Relaxed structures: P-3m1 MgI2(0001) on Fm-3m GeTe(100)

6 cells of MgI2(0001) on 5 of GeTe(100), with [11-20] along [011]; the film is strained by +1.2% and −2.7% in the plane and +0.7% along its normal. The learned potential PET-MAD placed the film on the substrate, for up to three pairs of terminations. DFT then relaxed up to 6 Å on each side of the interface, with the rest of the substrate held and the rest of the film rigid, and the same atoms of each slab alone.

The interface (40 Ge, 36 I, 18 Mg and 40 Te atoms), relaxed in r2SCAN+rVV10:
134
Lattice="4.2036 0 0 0 21.0178 0 0 0 56" pbc="T T F"
Te 0.001 4.084 7.215
Te 0.001 8.287 7.215
Te 0.001 12.491 7.215
Te 0.001 16.695 7.215
Te 0.001 20.898 7.215
Ge 2.103 2.268 7.387
Ge 2.103 6.472 7.387
Ge 2.103 10.676 7.387
Ge 2.103 14.879 7.387
Ge 2.103 19.083 7.387
Ge 4.2 0.091 10.049
Ge 4.2 4.295 10.049
Ge 4.2 8.499 10.049
Ge 4.2 12.702 10.049
Ge 4.2 16.906 10.049
Te 2.103 2.001 10.168
Te 2.103 6.205 10.168
Te 2.103 10.408 10.168
Te 2.103 14.612 10.168
Te 2.103 18.815 10.168
Te 0 0 13.191
Ge 2.102 2.102 13.191
Te 0 4.204 13.191
Ge 2.102 6.305 13.191
Te 0 8.407 13.191
Ge 2.102 10.509 13.191
Te 0 12.611 13.191
Ge 2.102 14.713 13.191
Te 0 16.814 13.191
Ge 2.102 18.916 13.191
Ge 0 0 16.164
Te 2.102 2.102 16.164
Ge 0 4.204 16.164
Te 2.102 6.305 16.164
Ge 0 8.407 16.164
Te 2.102 10.509 16.164
Ge 0 12.611 16.164
Te 2.102 14.713 16.164
Ge 0 16.814 16.164
Te 2.102 18.916 16.164
Te 0 0 19.136
Ge 2.102 2.102 19.136
Te 0 4.204 19.136
Ge 2.102 6.305 19.136
Te 0 8.407 19.136
Ge 2.102 10.509 19.136
Te 0 12.611 19.136
Ge 2.102 14.713 19.136
Te 0 16.814 19.136
Ge 2.102 18.916 19.136
Ge 0 0 22.108
Te 2.102 2.102 22.108
Ge 0 4.204 22.108
Te 2.102 6.305 22.108
Ge 0 8.407 22.108
Te 2.102 10.509 22.108
Ge 0 12.611 22.108
Te 2.102 14.713 22.108
Ge 0 16.814 22.108
Te 2.102 18.916 22.108
Te 0.001 4.156 25.11
Te 0.001 12.556 25.146
Te 0.001 16.773 25.148
Te 0.001 8.357 25.162
Ge 2.094 14.806 25.247
Te 0.001 20.974 25.163
Ge 2.094 2.199 25.25
Ge 2.094 6.391 25.263
Ge 2.094 10.593 25.283
Ge 2.094 19.011 25.287
Ge 4.19 0.188 27.914
Ge 4.191 4.354 27.861
Ge 4.192 8.565 27.92
Ge 4.191 12.777 27.896
Ge 4.191 16.993 27.905
Te 2.102 14.678 28.03
Te 2.103 2.093 28.059
Te 2.103 6.238 28.063
Te 2.103 10.461 28.102
Te 2.103 18.886 28.103
I 0.026 4.136 31.6
I 2.129 0.561 31.7
I 2.129 7.696 31.689
I 0.026 11.181 31.759
I 0.026 18.092 31.767
I 2.13 14.627 31.871
Mg 2.129 2.961 33.296
Mg 0.027 6.487 33.326
Mg 2.129 9.994 33.422
Mg 0.026 20.463 33.407
Mg 0.027 13.473 33.527
Mg 2.128 16.978 33.493
I 0.027 1.838 35.01
I 2.129 5.302 34.985
I 0.027 8.794 35.072
I 2.128 19.347 35.117
I 2.128 12.289 35.172
I 0.027 15.835 35.186
I 2.13 0.69 38.645
I 0.028 4.193 38.645
I 2.13 7.696 38.645
I 0.028 11.199 38.645
I 2.13 14.702 38.645
I 0.028 18.205 38.645
Mg 2.13 3.026 40.322
Mg 0.028 6.529 40.322
Mg 2.13 10.031 40.322
Mg 0.028 13.534 40.322
Mg 2.13 17.037 40.322
Mg 0.028 20.54 40.322
I 0.028 1.858 41.998
I 2.13 5.361 41.998
I 0.028 8.864 41.998
I 2.13 12.367 41.998
I 0.028 15.87 41.998
I 2.13 19.373 41.998
I 2.124 0.707 45.522
I 0.022 4.21 45.522
I 2.124 7.713 45.522
I 0.022 11.216 45.522
I 2.124 14.719 45.522
I 0.022 18.221 45.522
Mg 2.123 3.05 47.193
Mg 0.021 6.553 47.193
Mg 2.123 10.056 47.193
Mg 0.021 13.559 47.193
Mg 2.123 17.061 47.193
Mg 0.021 20.564 47.193
I 0.023 1.888 48.856
I 2.125 5.391 48.856
I 0.023 8.894 48.856
I 2.125 12.397 48.856
I 0.023 15.9 48.856
I 2.125 19.403 48.856

The strained slab of P-3m1 MgI2(0001) alone (36 I and 18 Mg atoms), relaxed in r2SCAN+rVV10:
54
Lattice="4.2036 0 0 0 21.0178 0 0 0 30.24" pbc="T T F"
I 2.134 0.655 6.585
I 0.033 4.158 6.585
I 2.134 7.661 6.585
I 0.033 11.164 6.585
I 2.134 14.667 6.585
I 0.033 18.17 6.585
Mg 2.134 2.996 8.255
Mg 0.032 6.499 8.255
Mg 2.134 10.002 8.255
Mg 0.032 13.505 8.255
Mg 2.134 17.008 8.255
Mg 0.032 20.511 8.255
I 0.032 1.833 9.926
I 2.134 5.336 9.926
I 0.032 8.839 9.926
I 2.134 12.342 9.926
I 0.032 15.845 9.926
I 2.134 19.348 9.926
I 2.134 0.689 13.445
I 0.032 4.192 13.445
I 2.134 7.695 13.445
I 0.032 11.198 13.445
I 2.134 14.701 13.445
I 0.032 18.204 13.445
Mg 2.134 3.024 15.121
Mg 0.032 6.527 15.121
Mg 2.134 10.03 15.121
Mg 0.032 13.533 15.121
Mg 2.134 17.036 15.121
Mg 0.032 20.539 15.121
I 0.032 1.856 16.797
I 2.134 5.359 16.797
I 0.032 8.862 16.797
I 2.134 12.365 16.797
I 0.032 15.868 16.797
I 2.134 19.371 16.797
I 2.128 0.705 20.321
I 0.026 4.208 20.321
I 2.128 7.711 20.321
I 0.026 11.214 20.321
I 2.128 14.717 20.321
I 0.026 18.22 20.321
Mg 2.127 3.048 21.992
Mg 0.025 6.551 21.992
Mg 2.127 10.054 21.992
Mg 0.025 13.557 21.992
Mg 2.127 17.06 21.992
Mg 0.025 20.563 21.992
I 0.027 1.887 23.655
I 2.129 5.389 23.655
I 0.027 8.892 23.655
I 2.129 12.395 23.655
I 0.027 15.898 23.655
I 2.129 19.401 23.655
